Relaxed structures from a DFT study of the reaction Co* + WF6(g) → [1 W in Co's place, with 4 F adsorbed]* + CoF2(g) at a top Co atom (originally bonded to 5 O) on bare CoO(100)

They can include metastable forms and reference structures, such as a clean host or a free molecule. Learned potentials proposed many of the starting structures, and made any amorphous part.

A slab (Co63F4O64W, net moment 3 μB), relaxed in r2SCAN+rVV10 with the first 32 atoms held:
132
Lattice="11.9444 0 0 2.9861 11.9028 0 0 0 25" pbc="T T F"
Co 1.493 1.45 6.023
Co 4.479 1.45 6.024
Co 7.465 1.45 6.023
Co 10.451 1.45 6.024
O 2.986 2.96 6
O 5.972 2.96 6
O 8.958 2.96 6
O 11.944 2.96 6
Co 1.493 4.425 6.023
Co 4.479 4.425 6.024
Co 7.465 4.425 6.024
Co 10.452 4.425 6.024
O 2.986 5.935 6
O 5.972 5.935 6
O 8.958 5.935 6
O 11.944 5.935 6
Co 4.479 7.401 6.023
Co 7.465 7.401 6.024
Co 10.451 7.401 6.024
Co 13.438 7.401 6.024
O 2.986 8.911 6
O 5.972 8.911 6
O 8.958 8.911 6
O 11.944 8.911 6
Co 4.479 10.377 6.023
Co 7.465 10.377 6.024
Co 10.451 10.377 6.023
Co 13.438 10.377 6.024
O 2.986 11.887 6
O 5.972 11.887 6
O 8.958 11.887 6
O 11.944 11.887 6
Co 2.98 5.978 8.031
Co 2.983 0.026 8.101
Co 5.977 0.023 8.101
Co 8.963 0.019 8.103
Co 11.941 0.02 8.103
O 1.491 1.517 8.127
O 4.475 1.523 8.122
O 7.462 1.517 8.127
O 10.447 1.517 8.123
Co 2.982 3.006 8.102
Co 5.966 2.999 8.105
Co 8.961 3.004 8.101
Co 11.94 2.996 8.107
O 1.467 4.47 8.101
O 4.5 4.467 8.109
O 7.462 4.476 8.114
O 10.463 4.497 8.138
Co 5.966 5.968 8.108
Co 8.958 5.968 8.094
Co 11.958 5.982 8.122
O 4.486 7.489 8.104
O 7.463 7.452 8.108
O 10.474 7.459 8.13
O 13.411 7.493 8.111
Co 2.973 8.944 8.125
Co 8.961 8.95 8.087
Co 11.961 8.946 8.135
Co 5.975 8.958 8.09
O 4.464 10.444 8.126
O 10.472 10.434 8.128
O 13.44 10.438 8.135
O 7.47 10.456 8.101
O 2.978 5.959 9.998
O 8.959 0.009 10.21
O 11.939 0.019 10.21
O 3.006 0.062 10.206
O 5.973 0.052 10.207
Co 1.487 1.515 10.236
Co 4.47 1.539 10.221
Co 7.463 1.507 10.222
Co 10.447 1.5 10.22
O 8.949 2.977 10.219
O 11.954 3.009 10.234
Co 1.492 4.538 10.21
Co 7.441 4.489 10.217
Co 10.467 4.516 10.249
Co 4.41 4.553 10.248
O 8.926 5.937 10.178
O 5.967 5.969 10.245
Co 4.472 7.438 10.187
Co 7.46 7.482 10.196
Co 10.456 7.465 10.196
O 5.988 8.987 10.167
O 8.956 8.98 10.158
Co 4.487 10.435 10.223
Co 10.466 10.423 10.225
Co 7.473 10.459 10.211
O 2.954 3.047 10.256
O 5.912 3.049 10.253
O 11.988 5.984 10.342
Co 13.528 7.382 10.309
O 2.967 8.927 10.299
O 12.008 8.9 10.324
Co 13.445 10.414 10.256
O 10.299 7.478 12.18
O 4.629 7.567 12.176
Co 8.957 0.045 12.319
Co 3.008 0.074 12.32
Co 5.967 0.081 12.317
Co 11.957 0.055 12.313
O 1.502 1.495 12.334
O 7.484 1.522 12.335
Co 2.96 2.929 12.32
Co 11.727 2.936 12.321
Co 6.049 2.973 12.307
Co 8.938 3.051 12.289
O 7.402 4.474 12.342
O 10.413 4.525 12.34
Co 8.945 6.026 12.265
O 1.976 6.737 12.291
O 7.509 7.551 12.267
Co 6.034 9.032 12.294
Co 8.956 9.012 12.285
O 4.539 10.521 12.29
O 7.483 10.511 12.329
O 10.422 10.504 12.302
O 13.469 10.469 12.346
O 10.403 1.492 12.358
O 4.521 1.606 12.372
F 1.282 4.227 12.441
O 4.092 4.709 12.397
Co 6.125 6.074 12.384
Co 3.089 9.093 12.401
Co 11.886 9.087 12.407
Co 11.896 6.217 12.529
W 3.39 6.23 13.335
F 12.189 7.784 13.782
F 5.235 6.209 14.211
F 3.223 8.081 14.161
O 2.643 5.478 14.668

A slab (Co63F4O64W, net moment 3 μB), relaxed in r2SCAN+rVV10 with the first 32 atoms held:
132
Lattice="11.9444 0 0 2.9861 11.9028 0 0 0 25" pbc="T T F"
Co 1.493 1.45 6.023
Co 4.479 1.45 6.024
Co 7.465 1.45 6.023
Co 10.451 1.45 6.024
O 2.986 2.96 6
O 5.972 2.96 6
O 8.958 2.96 6
O 11.944 2.96 6
Co 1.493 4.425 6.023
Co 4.479 4.425 6.024
Co 7.465 4.425 6.024
Co 10.452 4.425 6.024
O 2.986 5.935 6
O 5.972 5.935 6
O 8.958 5.935 6
O 11.944 5.935 6
Co 4.479 7.401 6.023
Co 7.465 7.401 6.024
Co 10.451 7.401 6.024
Co 13.438 7.401 6.024
O 2.986 8.911 6
O 5.972 8.911 6
O 8.958 8.911 6
O 11.944 8.911 6
Co 4.479 10.377 6.023
Co 7.465 10.377 6.024
Co 10.451 10.377 6.023
Co 13.438 10.377 6.024
O 2.986 11.887 6
O 5.972 11.887 6
O 8.958 11.887 6
O 11.944 11.887 6
Co 2.992 5.992 8.039
Co 0.007 0.022 8.093
Co 2.977 0.016 8.112
Co 5.965 0.021 8.106
Co 8.947 0.022 8.087
O 1.507 1.518 8.118
O 4.466 1.516 8.129
O 7.445 1.521 8.111
O 10.44 1.51 8.103
Co 2.988 2.992 8.111
Co 5.963 3.001 8.102
Co 8.95 3.002 8.093
Co 11.933 2.985 8.091
O 1.488 4.468 8.086
O 4.484 4.472 8.109
O 7.464 4.497 8.116
O 10.454 4.501 8.122
Co 5.976 5.986 8.105
Co 8.967 5.979 8.102
Co 11.957 5.984 8.097
O 4.493 7.488 8.127
O 7.482 7.474 8.118
O 10.467 7.466 8.135
O 13.424 7.497 8.108
Co 2.983 8.938 8.135
Co 5.969 8.947 8.115
Co 11.961 8.945 8.131
Co 8.968 8.952 8.099
O 4.467 10.425 8.141
O 7.46 10.437 8.126
O 10.462 10.425 8.129
O 13.445 10.435 8.13
O 2.976 5.972 10.033
Co 1.52 4.495 10.13
O 0.014 0.042 10.172
O 2.976 0.032 10.226
O 5.94 0.033 10.21
O 8.895 0.053 10.161
Co 1.484 1.522 10.238
Co 4.449 1.54 10.243
Co 7.42 1.527 10.216
Co 10.409 1.483 10.197
O 5.93 3.037 10.22
O 8.94 3.002 10.193
O 11.911 2.989 10.171
Co 4.449 4.546 10.187
Co 7.464 4.51 10.214
Co 10.469 4.488 10.227
O 6.024 6.022 10.207
O 9.002 5.977 10.217
O 12.023 5.985 10.239
Co 7.492 7.485 10.219
Co 10.5 7.478 10.238
O 5.953 8.943 10.238
O 8.989 8.958 10.211
Co 7.451 10.447 10.23
Co 10.461 10.447 10.232
Co 13.431 10.439 10.204
O 2.96 3.02 10.325
Co 4.457 7.409 10.3
Co 13.538 7.383 10.297
O 2.944 8.896 10.348
O 12.023 8.902 10.315
Co 4.452 10.424 10.254
F 1.209 4.163 12.166
O 4.567 4.708 12.192
O 13.407 10.695 12.167
Co 11.924 0.045 12.301
Co 2.948 0.053 12.324
Co 5.918 0.098 12.316
Co 8.883 0.082 12.308
O 7.392 1.545 12.334
O 10.299 1.549 12.345
Co 11.721 2.834 12.289
Co 8.914 3.049 12.269
Co 5.996 3.053 12.315
O 7.517 4.486 12.306
O 10.476 4.541 12.337
Co 9.032 6.036 12.294
Co 11.936 5.976 12.301
O 7.559 7.536 12.322
O 10.559 7.477 12.339
Co 5.984 8.995 12.322
Co 8.951 9.031 12.298
O 4.469 10.434 12.333
O 7.437 10.488 12.326
O 10.401 10.489 12.321
O 1.435 1.468 12.368
O 4.458 1.581 12.368
Co 6.178 6.051 12.396
O 4.472 7.494 12.406
Co 2.973 9.015 12.448
Co 11.887 9.077 12.398
Co 2.951 2.953 12.454
O 2.013 6.427 12.565
W 3.494 5.862 13.427
F 13.35 8.658 13.6
O 2.937 4.307 14.04
F 5.38 5.875 14.259
F 3.225 6.897 14.95

A slab (Co63F4O64W, net moment 3 μB), relaxed in r2SCAN+rVV10 with the first 32 atoms held:
132
Lattice="11.9444 0 0 2.9861 11.9028 0 0 0 25" pbc="T T F"
Co 1.493 1.45 6.023
Co 4.479 1.45 6.024
Co 7.465 1.45 6.023
Co 10.451 1.45 6.024
O 2.986 2.96 6
O 5.972 2.96 6
O 8.958 2.96 6
O 11.944 2.96 6
Co 1.493 4.425 6.023
Co 4.479 4.425 6.024
Co 7.465 4.425 6.024
Co 10.452 4.425 6.024
O 2.986 5.935 6
O 5.972 5.935 6
O 8.958 5.935 6
O 11.944 5.935 6
Co 4.479 7.401 6.023
Co 7.465 7.401 6.024
Co 10.451 7.401 6.024
Co 13.438 7.401 6.024
O 2.986 8.911 6
O 5.972 8.911 6
O 8.958 8.911 6
O 11.944 8.911 6
Co 4.479 10.377 6.023
Co 7.465 10.377 6.024
Co 10.451 10.377 6.023
Co 13.438 10.377 6.024
O 2.986 11.887 6
O 5.972 11.887 6
O 8.958 11.887 6
O 11.944 11.887 6
Co 2.985 5.986 8.038
Co 0.004 0.012 8.098
Co 2.972 0.011 8.116
Co 5.971 0.018 8.102
Co 8.955 0.023 8.099
O 1.494 1.518 8.115
O 4.463 1.508 8.13
O 7.446 1.521 8.125
O 10.443 1.524 8.115
Co 2.987 3.001 8.093
Co 5.955 3.001 8.107
Co 8.952 3.005 8.094
Co 11.935 2.993 8.098
O 1.472 4.463 8.087
O 4.496 4.466 8.114
O 7.465 4.484 8.119
O 10.454 4.501 8.129
Co 5.971 5.969 8.114
Co 8.962 5.977 8.101
Co 11.961 5.989 8.108
O 4.508 7.465 8.115
O 7.473 7.46 8.123
O 10.465 7.468 8.138
O 13.412 7.482 8.104
Co 2.981 8.942 8.095
Co 8.968 8.95 8.1
Co 11.971 8.943 8.14
Co 5.974 8.953 8.103
O 4.487 10.446 8.12
O 7.477 10.444 8.12
O 10.47 10.425 8.137
O 13.421 10.455 8.126
O 2.965 5.95 10.024
O 2.985 8.937 10.134
O 2.953 0.029 10.248
O 5.944 0.036 10.211
O 8.932 0.033 10.192
O 11.953 0.046 10.182
Co 1.486 1.522 10.214
Co 4.447 1.517 10.223
Co 7.435 1.513 10.216
Co 10.419 1.5 10.202
O 2.957 3.024 10.241
O 8.931 3 10.209
O 11.939 3.013 10.217
Co 1.512 4.519 10.154
Co 7.44 4.5 10.216
Co 10.462 4.503 10.227
O 5.983 5.968 10.239
O 8.969 5.958 10.216
Co 4.447 7.461 10.218
Co 7.477 7.478 10.217
Co 10.494 7.473 10.229
O 5.993 8.974 10.198
O 8.999 8.956 10.206
Co 7.451 10.448 10.225
Co 10.469 10.442 10.229
Co 13.467 10.404 10.238
O 5.895 3.047 10.251
Co 4.409 4.56 10.251
O 12 5.977 10.259
Co 4.426 10.386 10.288
Co 13.6 7.426 10.358
O 12.035 8.907 10.361
O 4.67 7.44 12.183
O 13.447 10.724 12.239
Co 2.93 0.03 12.344
Co 5.918 0.071 12.32
Co 8.897 0.09 12.319
Co 11.946 0.169 12.272
O 7.437 1.514 12.33
O 10.344 1.586 12.343
Co 2.972 2.922 12.31
Co 11.732 2.933 12.311
Co 6.023 2.965 12.298
Co 8.911 3.063 12.275
F 1.282 4.249 12.324
O 7.41 4.442 12.339
Co 11.908 6.029 12.31
Co 9.011 6.059 12.294
O 7.582 7.527 12.3
O 10.501 7.487 12.327
Co 5.928 8.991 12.307
Co 8.917 9.037 12.288
O 7.398 10.484 12.331
O 10.38 10.508 12.314
O 1.49 1.522 12.364
O 4.495 1.576 12.368
O 10.441 4.567 12.354
O 4.018 4.688 12.382
Co 6.174 6.042 12.396
O 1.876 6.77 12.421
Co 11.804 9.049 12.405
O 4.41 10.449 12.419
Co 2.732 9.513 13.142
W 3.398 6.238 13.321
F 12.943 8.891 13.932
F 5.283 6.084 14.189
F 3.453 8.052 14.272
O 2.728 5.51 14.71

A slab (Co63F4O64W, net moment 3 μB), relaxed in r2SCAN+rVV10 with the first 32 atoms held:
132
Lattice="11.9444 0 0 2.9861 11.9028 0 0 0 25" pbc="T T F"
Co 1.493 1.45 6.023
Co 4.479 1.45 6.024
Co 7.465 1.45 6.023
Co 10.451 1.45 6.024
O 2.986 2.96 6
O 5.972 2.96 6
O 8.958 2.96 6
O 11.944 2.96 6
Co 1.493 4.425 6.023
Co 4.479 4.425 6.024
Co 7.465 4.425 6.024
Co 10.452 4.425 6.024
O 2.986 5.935 6
O 5.972 5.935 6
O 8.958 5.935 6
O 11.944 5.935 6
Co 4.479 7.401 6.023
Co 7.465 7.401 6.024
Co 10.451 7.401 6.024
Co 13.438 7.401 6.024
O 2.986 8.911 6
O 5.972 8.911 6
O 8.958 8.911 6
O 11.944 8.911 6
Co 4.479 10.377 6.023
Co 7.465 10.377 6.024
Co 10.451 10.377 6.023
Co 13.438 10.377 6.024
O 2.986 11.887 6
O 5.972 11.887 6
O 8.958 11.887 6
O 11.944 11.887 6
Co 2.989 0.027 8.1
Co 5.969 0.028 8.094
Co 8.962 0.018 8.095
Co 11.946 0.022 8.099
O 1.498 1.528 8.134
O 4.472 1.526 8.124
O 7.463 1.517 8.116
O 10.448 1.517 8.116
Co 2.984 3 8.114
Co 5.968 3.003 8.104
Co 8.954 3.005 8.099
Co 11.937 2.994 8.115
O 1.478 4.473 8.113
O 4.473 4.474 8.105
O 7.459 4.494 8.123
O 10.461 4.497 8.133
Co 2.988 5.983 8.08
Co 5.963 5.98 8.103
Co 8.96 5.974 8.102
Co 11.946 5.976 8.117
O 4.487 7.477 8.123
O 7.468 7.459 8.116
O 10.462 7.455 8.131
O 13.421 7.463 8.099
Co 2.991 8.943 8.105
Co 5.971 8.946 8.101
Co 8.964 8.946 8.095
Co 11.949 8.949 8.1
O 4.48 10.449 8.115
O 7.472 10.444 8.109
O 10.454 10.441 8.109
O 13.444 10.437 8.117
O 2.976 5.976 10.12
O 5.971 0.044 10.199
O 8.95 0.009 10.193
O 11.942 0.016 10.194
O 3.003 0.052 10.2
Co 1.488 1.534 10.24
Co 4.471 1.541 10.238
Co 7.458 1.517 10.211
Co 10.437 1.503 10.208
O 5.933 3.032 10.22
O 8.931 2.989 10.206
O 11.925 3.007 10.249
Co 1.513 4.531 10.183
Co 4.435 4.543 10.199
Co 7.445 4.505 10.232
Co 10.455 4.493 10.241
O 5.956 5.973 10.225
O 8.967 5.978 10.205
Co 13.473 7.431 10.209
Co 7.476 7.483 10.21
Co 10.475 7.473 10.243
O 2.982 8.934 10.215
O 11.972 8.941 10.208
O 5.997 8.968 10.183
O 8.981 8.961 10.196
Co 4.495 10.444 10.207
Co 10.447 10.45 10.201
Co 13.45 10.424 10.232
Co 7.477 10.454 10.211
O 2.989 3.045 10.342
O 11.98 5.996 10.339
Co 4.454 7.427 10.294
Co 8.944 0.047 12.303
Co 11.928 0.023 12.297
Co 2.989 0.071 12.302
Co 5.966 0.087 12.312
O 1.471 1.478 12.307
O 7.484 1.542 12.333
O 10.362 1.464 12.299
Co 6.095 2.972 12.312
Co 8.941 3.068 12.292
F 1.308 4.336 12.251
F 4.642 4.451 12.329
O 10.365 4.523 12.308
O 7.415 4.557 12.341
Co 8.926 6.032 12.298
Co 6.009 6.164 12.303
O 7.547 7.518 12.312
O 10.466 7.571 12.342
O 4.65 7.656 12.333
F 13.378 7.664 12.303
Co 3.143 8.994 12.293
Co 8.963 9.022 12.306
Co 6.028 9.067 12.295
Co 11.863 9.105 12.282
O 13.459 10.432 12.326
O 4.504 10.524 12.299
O 7.484 10.49 12.317
O 10.419 10.526 12.323
O 4.518 1.534 12.358
Co 11.788 2.841 12.392
Co 2.998 2.897 12.434
Co 11.787 6.021 12.444
O 2.763 3.701 14.29
O 12.631 5.82 14.281
O 11.955 3.085 14.438
W 1.211 4.26 14.909
F 1.291 4.343 16.753

A slab (Co63F4O64W, net moment 3 μB), relaxed in r2SCAN+rVV10 with the first 32 atoms held:
132
Lattice="11.9444 0 0 2.9861 11.9028 0 0 0 25" pbc="T T F"
Co 1.493 1.45 6.023
Co 4.479 1.45 6.024
Co 7.465 1.45 6.023
Co 10.451 1.45 6.024
O 2.986 2.96 6
O 5.972 2.96 6
O 8.958 2.96 6
O 11.944 2.96 6
Co 1.493 4.425 6.023
Co 4.479 4.425 6.024
Co 7.465 4.425 6.024
Co 10.452 4.425 6.024
O 2.986 5.935 6
O 5.972 5.935 6
O 8.958 5.935 6
O 11.944 5.935 6
Co 4.479 7.401 6.023
Co 7.465 7.401 6.024
Co 10.451 7.401 6.024
Co 13.438 7.401 6.024
O 2.986 8.911 6
O 5.972 8.911 6
O 8.958 8.911 6
O 11.944 8.911 6
Co 4.479 10.377 6.023
Co 7.465 10.377 6.024
Co 10.451 10.377 6.023
Co 13.438 10.377 6.024
O 2.986 11.887 6
O 5.972 11.887 6
O 8.958 11.887 6
O 11.944 11.887 6
Co 2.985 0.03 8.1
Co 5.969 0.026 8.094
Co 8.962 0.016 8.094
Co 11.942 0.025 8.099
O 1.498 1.526 8.129
O 4.474 1.533 8.129
O 7.466 1.512 8.117
O 10.45 1.516 8.116
Co 2.985 3.002 8.114
Co 5.977 3 8.114
Co 8.955 3.005 8.099
Co 11.946 2.999 8.102
O 1.495 4.473 8.105
O 4.485 4.477 8.112
O 7.454 4.494 8.136
O 10.455 4.492 8.121
Co 2.992 5.985 8.08
Co 5.968 5.984 8.122
Co 8.957 5.971 8.102
Co 11.95 5.972 8.098
O 4.489 7.478 8.132
O 7.465 7.457 8.124
O 10.455 7.457 8.119
O 13.429 7.469 8.093
Co 2.988 8.942 8.106
Co 5.967 8.949 8.101
Co 8.955 8.946 8.093
Co 11.95 8.943 8.102
O 7.466 10.448 8.106
O 10.456 10.433 8.113
O 13.44 10.435 8.119
O 4.468 10.45 8.116
O 2.976 5.985 10.122
O 5.969 0.023 10.19
O 11.936 0.033 10.203
O 2.985 0.063 10.198
Co 1.493 1.539 10.241
Co 7.471 1.507 10.208
Co 10.447 1.504 10.209
Co 4.477 1.55 10.236
O 5.973 3.009 10.249
O 8.973 2.98 10.203
O 11.964 3.038 10.218
Co 1.533 4.538 10.2
Co 4.464 4.545 10.18
Co 10.455 4.485 10.228
O 8.986 5.965 10.208
O 11.975 5.981 10.24
Co 13.476 7.423 10.217
Co 7.448 7.47 10.226
Co 10.447 7.475 10.216
O 2.947 8.938 10.225
O 11.967 8.909 10.223
O 5.976 8.991 10.176
O 8.964 8.95 10.192
Co 10.441 10.439 10.201
Co 13.437 10.425 10.23
Co 4.482 10.457 10.208
Co 7.464 10.458 10.206
O 11.947 11.895 10.196
O 2.973 3.054 10.344
Co 7.446 4.508 10.258
O 5.964 5.997 10.285
Co 4.449 7.435 10.3
F 4.615 4.4 12.245
Co 8.968 0.028 12.299
Co 2.982 0.099 12.302
Co 5.962 0.065 12.293
Co 11.929 0.059 12.316
O 4.483 1.498 12.309
O 7.53 1.466 12.299
O 10.416 1.484 12.326
Co 11.797 2.922 12.306
Co 8.903 3.047 12.298
F 1.271 4.464 12.328
O 7.495 4.513 12.318
Co 8.872 6.021 12.294
Co 11.717 6.005 12.288
O 7.486 7.519 12.296
O 10.405 7.52 12.346
O 4.568 7.75 12.308
Co 8.916 9.005 12.296
Co 3.104 9.054 12.284
Co 5.998 9.096 12.291
Co 11.827 9.076 12.284
O 13.447 10.401 12.34
O 7.47 10.485 12.312
O 10.408 10.485 12.314
O 4.49 10.591 12.304
O 1.433 1.563 12.354
Co 2.955 2.922 12.438
Co 6.108 2.899 12.391
O 10.43 4.48 12.351
F 13.225 7.514 12.385
Co 5.876 6.226 12.498
O 3.205 3.68 14.306
O 5.947 3.022 14.444
O 5.294 5.758 14.401
W 4.758 4.187 14.972
F 4.666 4.197 16.819
